Relaxed crystal structures

SiC (P63mc), relaxed in r2SCAN:
{"group": "P6_3mc", "cell": {"a": 3.078, "c": 10.076}, "sites": [["Si", "2a", 0, 0, 0], ["Si", "2b", "1/3", "2/3", 0.2501], ["C", "2a", 0, 0, 0.1874], ["C", "2b", "1/3", "2/3", 0.4381]]}

SiC (R3m), relaxed in r2SCAN:
{"group": "R3m", "cell": {"a": 3.078, "c": 37.775}, "sites": [["Si", "3a", 0, 0, 0], ["Si", "3a", 0, 0, 0.2], ["Si", "3a", 0, 0, 0.4666], ["Si", "3a", 0, 0, 0.6], ["Si", "3a", 0, 0, 0.7333], ["C", "3a", 0, 0, 0.0501], ["C", "3a", 0, 0, 0.2501], ["C", "3a", 0, 0, 0.5166], ["C", "3a", 0, 0, 0.6499], ["C", "3a", 0, 0, 0.7833]]}

GeSi7C8 (P63mc), relaxed in r2SCAN:
{"group": "P6_3mc", "cell": {"a": 6.191, "c": 10.143}, "sites": [["Ge", "2a", 0, 0, 0], ["Si", "6c", 0.5003, 0.4997, -0.0012], ["Si", "2b", "1/3", "2/3", 0.7486], ["Si", "6c", 0.1679, 0.8321, 0.2495], ["C", "2a", 0, 0, 0.1941], ["C", "6c", 0.5, 0.5, 0.1857], ["C", "2b", "1/3", "2/3", 0.9368], ["C", "6c", 0.1716, 0.8284, 0.4357]]}

MgAl2C2 (P-3m1), relaxed in HSEsol:
{"group": "P-3m1", "cell": {"a": 3.358, "c": 5.735}, "sites": [["Mg", "1a", 0, 0, 0], ["Al", "2d", "1/3", "2/3", 0.6498], ["C", "2d", "1/3", "2/3", 0.2697]]}

SiC (R3m), relaxed in r2SCAN:
{"group": "R3m", "cell": {"a": 3.078, "c": 30.234}, "sites": [["Si", "3a", 0, 0, 0], ["Si", "3a", 0, 0, 0.2499], ["Si", "3a", 0, 0, 0.4167], ["Si", "3a", 0, 0, 0.8332], ["C", "3a", 0, 0, 0.0627], ["C", "3a", 0, 0, 0.3125], ["C", "3a", 0, 0, 0.4791], ["C", "3a", 0, 0, 0.8957]]}

SiC (P63mc), relaxed in r2SCAN:
{"group": "P6_3mc", "cell": {"a": 3.079, "c": 15.106}, "sites": [["Si", "2a", 0, 0, 0], ["Si", "2b", "1/3", "2/3", 0.1667], ["Si", "2b", "1/3", "2/3", 0.8332], ["C", "2a", 0, 0, 0.1254], ["C", "2b", "1/3", "2/3", 0.2917], ["C", "2b", "1/3", "2/3", 0.9582]]}
